Relaxed structures from a DFT study of these cases:
- H2O adsorbed on a full inhibitor layer of acetylacetone (enol) (bound by Hacac → C5H7O2* + ½ H2; 3.3 per nm²) on bare Mo(110)
- the reaction C5H7O2* + H2O → Hacac + OH* at a full inhibitor layer of acetylacetone (enol) (bound by Hacac → C5H7O2* + ½ H2; 3.3 per nm²) on bare Mo(110)

They can include metastable forms and reference structures, such as a clean host or a free molecule. Learned potentials proposed many of the starting structures, and made any amorphous part.

A slab (C25H35Mo88O10), relaxed in r2SCAN+rVV10 with the first 44 atoms held:
158
Lattice="12.9631 0 0 -6.1003 11.8623 0 0 0 27.5" pbc="T T F"
Mo 6.482 0 6
Mo 9.15 0.539 6
Mo 11.819 1.078 6
Mo 1.525 1.618 6
Mo 4.194 2.157 6
Mo 6.863 2.696 6
Mo 9.532 3.235 6
Mo -0.762 3.774 6
Mo 1.906 4.314 6
Mo 4.575 4.853 6
Mo 7.244 5.392 6
Mo -3.05 5.931 6
Mo -0.381 6.47 6
Mo 2.288 7.01 6
Mo 4.957 7.549 6
Mo 7.625 8.088 6
Mo -2.669 8.627 6
Mo 0 9.166 6
Mo 2.669 9.706 6
Mo 5.338 10.245 6
Mo -4.957 10.784 6
Mo -2.288 11.323 6
Mo 0 0 8.223
Mo 2.669 0.539 8.223
Mo 5.338 1.078 8.223
Mo 8.007 1.618 8.223
Mo 10.676 2.157 8.223
Mo 0.381 2.696 8.223
Mo 3.05 3.235 8.223
Mo 5.719 3.774 8.223
Mo 8.388 4.314 8.223
Mo -1.906 4.853 8.223
Mo 0.763 5.392 8.223
Mo 3.431 5.931 8.223
Mo 6.1 6.47 8.223
Mo 8.769 7.01 8.223
Mo -1.525 7.549 8.223
Mo 1.144 8.088 8.223
Mo 3.813 8.627 8.223
Mo 6.482 9.166 8.223
Mo -3.813 9.706 8.223
Mo -1.144 10.245 8.223
Mo 1.525 10.784 8.223
Mo 4.194 11.323 8.223
Mo 9.147 0.518 10.415
Mo 11.808 1.067 10.423
Mo 6.869 2.675 10.412
Mo 9.523 3.274 10.442
Mo -0.751 3.769 10.435
Mo 1.895 4.331 10.377
Mo 7.256 5.388 10.445
Mo 7.654 8.075 10.388
Mo -2.689 8.656 10.409
Mo 1.543 1.6 10.465
Mo 4.209 2.144 10.5
Mo 4.584 4.853 10.508
Mo -3.03 5.949 10.475
Mo -0.381 6.489 10.484
Mo 2.283 7.029 10.514
Mo 4.961 7.542 10.455
Mo -0.009 9.176 10.494
Mo 2.671 9.696 10.519
Mo 5.356 10.232 10.458
Mo -4.957 10.797 10.507
Mo -2.293 11.318 10.45
Mo 0.39 11.849 10.47
Mo 12.884 0.095 12.611
Mo 5.253 1.106 12.604
Mo 8.048 1.633 12.628
Mo 10.686 2.134 12.561
Mo 0.395 2.789 12.569
Mo 2.903 3.243 12.639
Mo 8.376 4.299 12.614
Mo 3.524 5.827 12.621
Mo 6.17 6.541 12.644
Mo 8.828 6.94 12.612
Mo -1.586 7.692 12.632
Mo 6.48 9.048 12.59
Mo 1.495 10.842 12.631
Mo 5.909 3.759 12.735
Mo 0.772 5.432 12.652
Mo 1.141 8.053 12.737
Mo 3.817 8.664 12.668
Mo -3.827 9.772 12.655
Mo -1.153 10.285 12.653
Mo 4.179 11.315 12.667
Mo 2.584 0.568 12.773
Mo -1.687 4.848 12.764
O 8.772 0.05 14.149
O 9.679 5.461 14.081
O 5.211 2.425 14.24
O -1.387 3.18 14.155
O 4.873 6.368 14.24
O 5.647 11.214 14.213
O 1.234 0.321 14.337
O 0.815 6.53 14.34
O 0.315 10.102 14.309
O 2.576 8.489 14.41
C 7.583 9.778 14.416
C 3.78 4.292 14.505
C 5.129 4.984 14.515
C 9.292 2.398 14.565
C 3.898 2.828 14.588
C -0.469 5.933 14.603
C -2.918 6.752 14.582
C 6.074 9.936 14.557
C 8.357 1.278 14.716
C 10.737 2.17 14.687
C -1.478 7.022 14.69
C -4.473 10.914 14.734
H 8.882 3.33 14.978
H 7.876 8.923 15.015
H 3.039 4.714 15.195
H -1.247 7.759 15.464
H 6.532 0.625 15.617
H 8.138 7.067 15.578
C 0.264 9.824 15.586
H -1.834 9.897 15.634
H 3.643 1.073 15.721
H -0.606 1.242 15.734
H 0.386 4.281 15.741
C 2.312 8.416 15.685
C 3.419 2.132 15.822
C 5.898 4.858 15.816
H 6.858 5.372 15.753
C 9.209 7.099 15.787
C 7.45 1.14 15.889
C 11.309 1.502 15.891
C -0.336 5.093 15.861
C 5.507 9.498 15.874
H 4.424 9.63 15.881
H 2.344 2.244 15.964
H 6.083 3.811 16.045
H 4.011 7.173 16.041
H 10.755 0.595 16.128
H -1.297 4.658 16.137
H 5.742 8.452 16.07
H -3.487 8.086 16.158
C 1.236 9.096 16.25
C -4.095 10.923 16.201
H 7.185 2.125 16.269
C -0.996 10.233 16.253
H -1.07 11.324 16.294
H -3.251 11.554 16.446
C 3.091 7.467 16.534
H 5.317 5.295 16.641
H 9.424 6.371 16.58
H -3.9 9.922 16.576
H 7.951 0.581 16.69
H 11.235 2.189 16.744
H 3.946 2.513 16.706
H -0.004 5.751 16.676
H 2.485 6.564 16.673
H 5.921 10.112 16.684
H -4.962 11.318 16.746
H 1.07 8.931 17.307
H -1.092 9.83 17.261
H 3.298 7.887 17.52

A slab (C20H29Mo88O9, net moment 0.7 μB), relaxed in r2SCAN+rVV10 with the first 44 atoms held:
146
Lattice="12.9631 0 0 -6.1003 11.8623 0 0 0 27.5" pbc="T T F"
Mo 6.482 0 6
Mo 9.15 0.539 6
Mo 11.819 1.078 6
Mo 1.525 1.618 6
Mo 4.194 2.157 6
Mo 6.863 2.696 6
Mo 9.532 3.235 6
Mo -0.762 3.774 6
Mo 1.906 4.314 6
Mo 4.575 4.853 6
Mo 7.244 5.392 6
Mo -3.05 5.931 6
Mo -0.381 6.47 6
Mo 2.288 7.01 6
Mo 4.957 7.549 6
Mo 7.625 8.088 6
Mo -2.669 8.627 6
Mo 0 9.166 6
Mo 2.669 9.706 6
Mo 5.338 10.245 6
Mo -4.957 10.784 6
Mo -2.288 11.323 6
Mo 0 0 8.223
Mo 2.669 0.539 8.223
Mo 5.338 1.078 8.223
Mo 8.007 1.618 8.223
Mo 10.676 2.157 8.223
Mo 0.381 2.696 8.223
Mo 3.05 3.235 8.223
Mo 5.719 3.774 8.223
Mo 8.388 4.314 8.223
Mo -1.906 4.853 8.223
Mo 0.763 5.392 8.223
Mo 3.431 5.931 8.223
Mo 6.1 6.47 8.223
Mo 8.769 7.01 8.223
Mo -1.525 7.549 8.223
Mo 1.144 8.088 8.223
Mo 3.813 8.627 8.223
Mo 6.482 9.166 8.223
Mo -3.813 9.706 8.223
Mo -1.144 10.245 8.223
Mo 1.525 10.784 8.223
Mo 4.194 11.323 8.223
Mo 11.794 1.07 10.439
Mo 6.874 2.677 10.413
Mo -0.73 3.77 10.405
Mo 1.905 4.336 10.38
Mo 7.638 8.079 10.375
Mo -2.695 8.64 10.39
Mo -2.291 11.308 10.449
Mo 9.146 0.519 10.456
Mo 1.549 1.593 10.456
Mo 4.217 2.148 10.483
Mo 9.533 3.252 10.456
Mo 4.584 4.854 10.524
Mo 7.248 5.378 10.465
Mo -3.035 5.936 10.467
Mo -0.375 6.487 10.504
Mo 2.287 7.003 10.525
Mo 4.953 7.544 10.476
Mo -0.02 9.162 10.481
Mo 2.651 9.688 10.512
Mo 5.365 10.249 10.462
Mo -4.959 10.797 10.506
Mo 0.386 11.846 10.464
Mo 10.725 2.219 12.511
Mo 0.39 2.738 12.507
Mo 5.261 1.083 12.596
Mo 8.091 1.642 12.599
Mo 2.948 3.254 12.617
Mo 8.368 4.232 12.64
Mo 6.166 6.571 12.624
Mo 8.782 6.949 12.611
Mo -1.634 7.68 12.638
Mo 3.806 8.726 12.64
Mo 6.495 9.083 12.613
Mo -3.844 9.747 12.602
Mo -1.135 10.233 12.615
Mo 1.489 10.824 12.593
Mo -0.071 0.179 12.716
Mo 2.613 0.597 12.713
Mo -1.783 4.802 12.678
Mo 0.728 5.404 12.674
Mo 3.506 5.819 12.656
Mo 4.212 11.215 12.73
Mo 5.914 3.683 12.78
Mo 1.069 8.042 12.856
O 8.701 0.113 14.047
O 9.622 5.395 14.029
O 4.965 6.252 14.244
O 0.484 9.804 14.214
O 5.203 2.313 14.305
O 2.676 8.055 14.325
O 5.666 11.339 14.335
O 1.405 0.293 14.368
O 0.684 6.425 14.414
C 3.815 4.221 14.501
C 5.18 4.868 14.535
C 7.611 9.817 14.497
C -4.28 10.839 14.548
C 3.89 2.751 14.612
C -0.61 5.841 14.576
C -3.036 6.668 14.606
C 6.144 10.051 14.611
C -1.601 6.948 14.693
H 2.537 11.851 15.004
H 7.875 8.945 15.083
H 3.077 4.665 15.18
H 5.98 0.113 15.479
H -1.343 7.695 15.455
C 0.816 10.047 15.504
H -2.411 11.263 15.478
H 0.212 4.121 15.605
H 8.001 6.935 15.574
C 2.496 8.205 15.64
C -0.586 4.856 15.733
H -2.946 9.615 15.684
C -3.288 10.65 15.663
H -1.533 4.315 15.799
C 5.945 4.706 15.833
H 6.909 5.21 15.775
C 9.065 6.927 15.815
C 5.501 9.468 15.836
H 4.416 9.563 15.781
C 3.335 2.184 15.888
H 5.751 8.412 15.941
H 3.473 1.112 15.952
H 2.267 2.387 15.965
H 6.13 3.653 16.04
H 4.112 6.919 16.169
C 1.694 9.212 16.168
C 0.126 11.178 16.187
H -3.637 7.871 16.288
H 9.245 6.128 16.546
C 3.129 7.202 16.536
H 2.51 6.297 16.551
H -3.72 10.909 16.64
H 3.846 2.648 16.742
H 5.376 5.133 16.67
H -0.43 5.401 16.675
H 5.846 10.008 16.728
H -0.808 10.855 16.658
H 0.757 11.59 16.977
H 1.752 9.345 17.243
H 3.199 7.581 17.556

A slab (C20H29Mo88O9, net moment 0.7 μB), relaxed in r2SCAN+rVV10 with the first 44 atoms held:
146
Lattice="12.9631 0 0 -6.1003 11.8623 0 0 0 27.5" pbc="T T F"
Mo 6.482 0 6
Mo 9.15 0.539 6
Mo 11.819 1.078 6
Mo 1.525 1.618 6
Mo 4.194 2.157 6
Mo 6.863 2.696 6
Mo 9.532 3.235 6
Mo -0.762 3.774 6
Mo 1.906 4.314 6
Mo 4.575 4.853 6
Mo 7.244 5.392 6
Mo -3.05 5.931 6
Mo -0.381 6.47 6
Mo 2.288 7.01 6
Mo 4.956 7.549 6
Mo 7.625 8.088 6
Mo -2.669 8.627 6
Mo 0 9.166 6
Mo 2.669 9.706 6
Mo 5.338 10.245 6
Mo -4.956 10.784 6
Mo -2.288 11.323 6
Mo 0 0 8.223
Mo 2.669 0.539 8.223
Mo 5.338 1.078 8.223
Mo 8.007 1.618 8.223
Mo 10.676 2.157 8.223
Mo 0.381 2.696 8.223
Mo 3.05 3.235 8.223
Mo 5.719 3.774 8.223
Mo 8.388 4.314 8.223
Mo -1.906 4.853 8.223
Mo 0.763 5.392 8.223
Mo 3.431 5.931 8.223
Mo 6.1 6.47 8.223
Mo 8.769 7.01 8.223
Mo -1.525 7.549 8.223
Mo 1.144 8.088 8.223
Mo 3.813 8.627 8.223
Mo 6.482 9.166 8.223
Mo -3.813 9.706 8.223
Mo -1.144 10.245 8.223
Mo 1.525 10.784 8.223
Mo 4.194 11.323 8.223
Mo 11.794 1.071 10.439
Mo 6.874 2.677 10.412
Mo -0.731 3.77 10.405
Mo 1.905 4.336 10.379
Mo 7.638 8.079 10.375
Mo -2.695 8.641 10.39
Mo -2.291 11.309 10.448
Mo 9.146 0.519 10.455
Mo 1.549 1.593 10.456
Mo 4.217 2.148 10.483
Mo 9.533 3.252 10.456
Mo 4.584 4.854 10.524
Mo 7.248 5.378 10.465
Mo -3.036 5.936 10.466
Mo -0.375 6.486 10.503
Mo 2.287 7.002 10.524
Mo 4.954 7.544 10.476
Mo -0.02 9.162 10.481
Mo 2.652 9.688 10.512
Mo 5.365 10.249 10.462
Mo -4.959 10.797 10.506
Mo 0.386 11.846 10.463
Mo 10.725 2.218 12.511
Mo 0.389 2.738 12.508
Mo 5.262 1.082 12.595
Mo 8.091 1.641 12.599
Mo 2.946 3.254 12.617
Mo 8.367 4.232 12.64
Mo 6.166 6.57 12.623
Mo 8.784 6.949 12.611
Mo -1.632 7.678 12.638
Mo 3.806 8.723 12.639
Mo 6.494 9.082 12.613
Mo -3.842 9.747 12.603
Mo -1.134 10.233 12.615
Mo 1.489 10.823 12.592
Mo -0.071 0.179 12.717
Mo 2.613 0.598 12.713
Mo -1.784 4.804 12.677
Mo 0.727 5.403 12.674
Mo 3.505 5.821 12.656
Mo 4.213 11.216 12.729
Mo 5.913 3.682 12.78
Mo 1.068 8.041 12.855
O 8.7 0.112 14.047
O 9.621 5.393 14.03
O 4.967 6.25 14.244
O 0.484 9.802 14.212
O 5.197 2.31 14.304
O 2.676 8.049 14.325
O 5.666 11.337 14.334
O 1.406 0.288 14.365
O 0.683 6.423 14.414
C 3.815 4.222 14.501
C 5.182 4.866 14.535
C 7.609 9.814 14.501
C -4.28 10.833 14.548
C 3.885 2.752 14.612
C -0.611 5.838 14.577
C -3.037 6.665 14.607
C 6.143 10.049 14.611
C -1.602 6.945 14.694
H 2.533 11.849 15.004
H 7.871 8.941 15.087
H 3.078 4.669 15.178
H 5.963 0.101 15.478
H -1.343 7.692 15.454
C 0.813 10.042 15.503
H -2.413 11.258 15.485
H 0.209 4.115 15.602
H 8 6.931 15.577
C 2.494 8.199 15.64
C -0.586 4.852 15.732
H -2.948 9.61 15.688
C -3.29 10.645 15.666
H -1.534 4.313 15.799
C 5.946 4.703 15.833
H 6.911 5.205 15.775
C 9.065 6.923 15.818
C 5.495 9.463 15.832
H 4.41 9.563 15.773
H 3.411 1.108 15.931
C 3.325 2.186 15.886
H 5.74 8.406 15.933
H 2.268 2.437 15.979
H 6.13 3.649 16.038
H 4.11 6.913 16.167
C 1.69 9.205 16.167
C 0.119 11.17 16.188
H -3.636 7.867 16.291
H 9.245 6.123 16.548
C 3.128 7.198 16.536
H 2.508 6.293 16.554
H -3.726 10.902 16.642
H 3.868 2.613 16.739
H 5.377 5.129 16.671
H -0.427 5.395 16.675
H 5.838 9.998 16.727
H -0.809 10.841 16.666
H 0.752 11.589 16.972
H 1.745 9.336 17.242
H 3.2 7.578 17.555
